Relaxed structures: F-43m TiPtGe(110) on F-43m ZnTe(110)

1 cell of TiPtGe(110) on 1 of ZnTe(110), with [1-10] along [1-10]; the film is strained by +2.5% and +2.5% in the plane and −2.3% along its normal. The learned potential PET-MAD placed the film on the substrate, for up to three pairs of terminations. DFT then relaxed up to 6 Å on each side of the interface, with the rest of the substrate held and the rest of the film rigid, and the same atoms of each slab alone.

The interface (11 Ge, 11 Pt, 9 Te, 11 Ti and 9 Zn atoms), relaxed in r2SCAN+rVV10:
51
Lattice="4.303 0 0 0 6.0853 0 0 0 53.76" pbc="T T F"
Te 2.148 4.4 6.915
Zn 4.298 5.62 7.644
Zn 2.15 3.059 9.176
Te 4.3 1.528 9.281
Te 2.152 4.547 11.384
Zn 0.001 6.075 11.428
Te 0 1.521 13.551
Zn 2.151 3.043 13.551
Zn 0 0 15.702
Te 2.151 4.564 15.702
Te 0 1.521 17.854
Zn 2.151 3.043 17.854
Te 2.151 4.566 19.998
Zn 0 6.074 19.995
Te 0 1.533 22.136
Zn 2.152 3.039 22.145
Te 2.152 4.548 24.295
Zn 0 0.296 24.408
Ti 0.001 4.509 26.403
Ge 0.001 1.524 26.504
Pt 2.152 2.998 26.562
Ti 2.152 1.408 28.473
Ge 2.152 4.538 28.529
Pt 0.001 5.976 28.493
Ge 0.001 1.455 30.546
Pt 2.152 2.947 30.549
Ti 0.001 4.43 30.55
Ti 2.152 1.396 32.598
Ge 2.152 4.496 32.599
Pt 0.002 5.983 32.598
Pt 2.153 2.941 34.649
Ti 0.001 4.439 34.649
Ge 0.001 1.453 34.65
Ti 2.152 1.396 36.7
Ge 2.152 4.496 36.702
Pt 0.002 5.983 36.701
Ge 0.001 1.453 38.753
Pt 2.153 2.941 38.752
Ti 0.001 4.439 38.752
Ti 2.152 1.396 40.803
Ge 2.152 4.496 40.804
Pt 0.002 5.983 40.804
Ge 4.302 1.459 42.838
Ti 0.001 4.444 42.844
Pt 2.15 2.948 42.853
Ti 2.151 1.366 44.894
Ge 2.151 4.53 44.851
Pt 4.301 5.974 44.89
Pt 2.151 2.939 46.783
Ti 0.001 4.352 46.846
Ge 4.299 1.568 46.873

The strained slab of F-43m TiPtGe(110) alone (11 Ge, 11 Pt and 11 Ti atoms), relaxed in r2SCAN+rVV10:
33
Lattice="4.303 0 0 0 6.0853 0 0 0 33.6" pbc="T T F"
Ge 0.001 1.605 6.621
Ti 0.001 4.422 6.598
Pt 2.152 3.018 6.692
Ti 2.152 1.369 8.595
Ge 2.152 4.538 8.625
Pt 0.001 5.971 8.599
Ti 0.001 4.432 10.648
Ge 0.001 1.47 10.652
Pt 2.152 2.952 10.655
Ti 2.152 1.405 12.699
Ge 2.152 4.504 12.7
Pt 0.002 5.992 12.699
Ge 0.001 1.462 14.752
Pt 2.153 2.949 14.751
Ti 0.001 4.447 14.751
Ti 2.152 1.405 16.802
Ge 2.152 4.504 16.803
Pt 0.002 5.992 16.802
Ge 0.001 1.462 18.855
Pt 2.153 2.949 18.854
Ti 0.001 4.447 18.854
Ti 2.152 1.405 20.905
Ge 2.152 4.504 20.906
Pt 0.002 5.992 20.905
Ge 4.302 1.468 22.94
Ti 0.001 4.452 22.946
Pt 2.15 2.957 22.955
Ti 2.151 1.375 24.995
Ge 2.151 4.538 24.952
Pt 4.301 5.982 24.991
Pt 2.151 2.948 26.884
Ti 0.001 4.36 26.948
Ge 4.299 1.576 26.974
